Relaxed structures: Fm-3m NiO(100) on Pnma CaZrO3(010)

2 cells of NiO(100) on 1 of CaZrO3(010), with [01-1] along [001]; the film is strained by −1.8% and −5.0% in the plane and +2.0% along its normal. The learned potential PET-MAD placed the film on the substrate, for up to three pairs of terminations. DFT then relaxed up to 6 Å on each side of the interface, with the rest of the substrate held and the rest of the film rigid, and the same atoms of each slab alone.

The strained slab of Fm-3m NiO(100) alone (36 Ni and 36 O atoms), relaxed in r2SCAN+rVV10:
72
Lattice="5.572 0 0 0 5.7655 0 0 0 30.24" pbc="T T F"
Ni 1.406 1.382 6.647
Ni 4.192 1.382 6.647
O 0.01 2.823 6.635
O 2.796 2.823 6.635
Ni 1.406 4.265 6.647
Ni 4.192 4.265 6.647
O 0.01 5.706 6.635
O 2.796 5.706 6.635
O 1.391 1.382 8.744
O 4.177 1.382 8.744
Ni 2.784 2.823 8.73
Ni 5.57 2.823 8.73
O 1.391 4.265 8.744
O 4.177 4.265 8.744
Ni 2.784 5.706 8.73
Ni 5.57 5.706 8.73
Ni 1.393 1.382 10.869
Ni 4.178 1.382 10.869
O 0 2.823 10.875
O 2.786 2.823 10.875
Ni 1.393 4.265 10.869
Ni 4.178 4.265 10.869
O 0 5.706 10.875
O 2.786 5.706 10.875
O 1.395 1.382 13.004
O 4.181 1.382 13.004
Ni 0.002 2.823 13.004
Ni 2.788 2.823 13.004
O 1.395 4.265 13.004
O 4.181 4.265 13.004
Ni 0.002 5.706 13.004
Ni 2.788 5.706 13.004
Ni 1.39 1.382 15.12
Ni 4.176 1.382 15.12
O 2.783 2.823 15.12
O 5.569 2.823 15.12
Ni 1.39 4.265 15.12
Ni 4.176 4.265 15.12
O 2.783 5.706 15.12
O 5.569 5.706 15.12
O 1.385 1.382 17.236
O 4.171 1.382 17.236
Ni 2.778 2.823 17.236
Ni 5.564 2.823 17.236
O 1.385 4.265 17.236
O 4.171 4.265 17.236
Ni 2.778 5.706 17.236
Ni 5.564 5.706 17.236
Ni 1.384 1.382 19.386
Ni 4.171 1.382 19.386
O 2.776 2.824 19.366
O 5.564 2.823 19.367
Ni 1.384 4.265 19.386
Ni 4.171 4.265 19.386
O 2.776 5.707 19.366
O 5.564 5.706 19.367
O 1.385 1.382 21.51
O 4.17 1.382 21.509
Ni 2.778 2.823 21.528
Ni 5.564 2.823 21.529
O 1.385 4.265 21.51
O 4.17 4.265 21.509
Ni 2.778 5.705 21.528
Ni 5.564 5.706 21.529
Ni 1.382 1.381 23.672
Ni 4.168 1.382 23.672
O 2.775 2.823 23.678
O 5.561 2.823 23.68
Ni 1.382 4.264 23.672
Ni 4.168 4.264 23.672
O 2.775 5.706 23.678
O 5.561 5.706 23.68

The interface (10 Ca, 36 Ni, 66 O and 10 Zr atoms), relaxed in r2SCAN+rVV10:
122
Lattice="5.572 0 0 0 5.7655 0 0 0 51.2" pbc="T T F"
O 3.847 1.101 6.613
O 4.512 3.982 6.61
Zr 5.446 0.007 7.036
Zr 2.91 2.891 7.036
O 1.19 1.575 7.392
O 1.596 4.459 7.391
Ca 2.647 0.253 8.831
Ca 0.138 3.135 8.832
O 3.409 2.646 8.948
O 4.949 5.529 8.948
O 1.104 1.714 10.471
O 1.682 4.597 10.471
Zr 2.782 2.864 10.955
Zr 0.004 5.747 10.956
O 3.882 1.151 11.399
O 4.475 4.034 11.399
O 0.597 0.239 12.945
Ca 5.497 2.581 12.945
O 2.189 3.122 12.945
Ca 2.861 5.464 12.945
O 3.882 1.151 14.49
O 4.475 4.034 14.49
Zr 0 0 14.944
Zr 2.786 2.883 14.944
O 1.096 1.732 15.399
O 1.69 4.615 15.399
Ca 2.711 0.302 16.944
O 3.383 2.644 16.944
Ca 0.075 3.185 16.944
O 4.975 5.527 16.944
O 1.096 1.732 18.49
O 1.69 4.615 18.49
Zr 0 0 18.944
Zr 2.786 2.883 18.944
O 3.882 1.151 19.398
O 4.475 4.034 19.398
Ca 5.512 2.592 20.947
Ca 2.846 5.474 20.947
O 0.584 0.244 20.957
O 2.202 3.127 20.958
O 3.832 1.099 22.563
O 4.526 3.982 22.564
Zr 0.001 0.028 22.997
Zr 2.786 2.909 22.996
O 1.067 1.762 23.424
O 1.718 4.643 23.426
Ca 2.815 0.378 24.838
Ca 5.549 3.268 24.833
O 3.321 2.608 24.963
O 5.035 5.494 24.963
Ni 2.841 2.526 26.96
Ni 5.48 5.41 26.974
O 1.413 1.044 27.091
O 1.334 3.922 27.061
O 4.134 1.049 27.457
O 4.181 3.932 27.459
Ni 0.031 2.446 27.553
Ni 2.722 5.324 27.566
Ni 1.385 1.064 29.526
Ni 4.157 1.062 29.511
Ni 1.373 3.947 29.535
Ni 4.17 3.947 29.511
O 2.75 2.511 29.564
O 5.566 2.502 29.552
O 0.005 5.393 29.56
O 2.753 5.385 29.558
Ni 2.759 2.508 31.645
Ni 5.543 5.391 31.647
O 1.365 1.066 31.658
O 4.15 1.065 31.659
Ni 5.542 2.506 31.67
O 1.362 3.948 31.659
O 4.152 3.949 31.66
Ni 2.759 5.389 31.671
Ni 1.355 1.066 33.779
Ni 4.141 1.066 33.779
O 2.748 2.507 33.779
O 5.534 2.507 33.779
Ni 1.355 3.949 33.779
Ni 4.141 3.949 33.779
O 2.748 5.39 33.779
O 5.534 5.39 33.779
O 1.35 1.066 35.894
O 4.136 1.066 35.894
Ni 2.743 2.507 35.894
Ni 5.529 2.507 35.894
O 1.35 3.949 35.894
O 4.136 3.949 35.894
Ni 2.743 5.39 35.894
Ni 5.529 5.39 35.894
Ni 1.345 1.066 38.01
Ni 4.131 1.066 38.01
O 2.738 2.507 38.01
O 5.524 2.507 38.01
Ni 1.345 3.949 38.01
Ni 4.131 3.949 38.01
O 2.738 5.39 38.01
O 5.524 5.39 38.01
O 1.344 1.066 40.14
O 4.131 1.066 40.141
O 1.344 3.949 40.14
O 4.131 3.949 40.141
Ni 2.738 2.507 40.16
Ni 5.524 2.507 40.16
Ni 2.738 5.39 40.16
Ni 5.524 5.39 40.16
Ni 1.345 1.065 42.302
Ni 4.131 1.066 42.304
O 2.738 2.507 42.284
O 5.525 2.507 42.284
Ni 1.345 3.948 42.302
Ni 4.131 3.948 42.304
O 2.738 5.39 42.284
O 5.525 5.39 42.284
Ni 2.736 2.507 44.446
Ni 5.521 2.507 44.446
Ni 2.736 5.39 44.446
Ni 5.521 5.39 44.446
O 1.343 1.066 44.453
O 4.128 1.066 44.455
O 1.343 3.949 44.453
O 4.128 3.949 44.455
